Relaxed crystal structures

GaH2Br5 (P1), relaxed in r2SCAN+rVV10:
{"group": "P1", "cell": {"a": 5.377, "b": 6.898, "c": 6.833, "alpha": 79.65, "beta": 67.73, "gamma": 65.17}, "sites": [["Ga", "1a", 0, 0, 0], ["H", "1a", 0.0338, 0.3947, 0.6123], ["H", "1a", 0.3592, 0.0807, 0.2251], ["Br", "1a", 0.0438, 0.2722, 0.1363], ["Br", "1a", 0.2061, 0.5206, 0.5074], ["Br", "1a", 0.4147, 0.6997, 0.93], ["Br", "1a", 0.616, 0.9192, 0.304], ["Br", "1a", 0.8123, 0.1329, 0.7305]]}

GaSeBr (Pnnm), relaxed in r2SCAN+rVV10:
{"group": "Pnnm", "cell": {"a": 5.655, "b": 15.313, "c": 3.805}, "sites": [["Ga", "4g", 0.0271, 0.3077, 0], ["Se", "4g", 0.2595, 0.1739, 0], ["Br", "4g", 0.2712, 0.4276, 0]]}

GaSeBr (Pnma), relaxed in r2SCAN+rVV10:
{"group": "Pnma", "cell": {"a": 15.51, "b": 3.827, "c": 5.514}, "sites": [["Ga", "4c", 0.189, 0.25, 0.0395], ["Se", "4c", 0.3233, 0.25, 0.2653], ["Br", "4c", 0.067, 0.25, 0.2745]]}

CuGaI2Br2 (P-4), relaxed in r2SCAN+rVV10:
{"group": "P-4", "cell": {"a": 5.943, "c": 10.795}, "sites": [["Cu", "1a", 0, 0, 0], ["Cu", "1b", 0, 0, 0.5], ["Ga", "2g", 0.5, 0, 0.2356], ["Br", "4h", 0.2709, 0.2337, 0.111], ["I", "4h", 0.2506, 0.7398, 0.3657]]}

GaSeBr (Pmn21), relaxed in r2SCAN+rVV10:
{"group": "Pmn2_1", "cell": {"a": 3.826, "b": 7.791, "c": 5.504}, "sites": [["Ga", "2a", 0, 0.1212, 0.0395], ["Se", "2a", 0, 0.8537, 0.265], ["Br", "2a", 0, 0.364, 0.2751]]}

GaSeBr (P21/c), relaxed in r2SCAN+rVV10:
{"group": "P2_1/c", "cell": {"a": 7.492, "b": 6.762, "c": 7.349, "beta": 117.12}, "sites": [["Ga", "4e", 0.0522, 0.1951, 0.9034], ["Se", "4e", 0.8423, 0.1503, 0.0789], ["Br", "4e", 0.3422, 0.368, 0.1045]]}

GaSeBr (P3m1), relaxed in r2SCAN+rVV10:
{"group": "P3m1", "cell": {"a": 3.809, "c": 6.506}, "sites": [["Ga", "1a", 0, 0, 0.156], ["Se", "1b", "1/3", "2/3", -0.0115], ["Br", "1a", 0, 0, 0.5048]]}
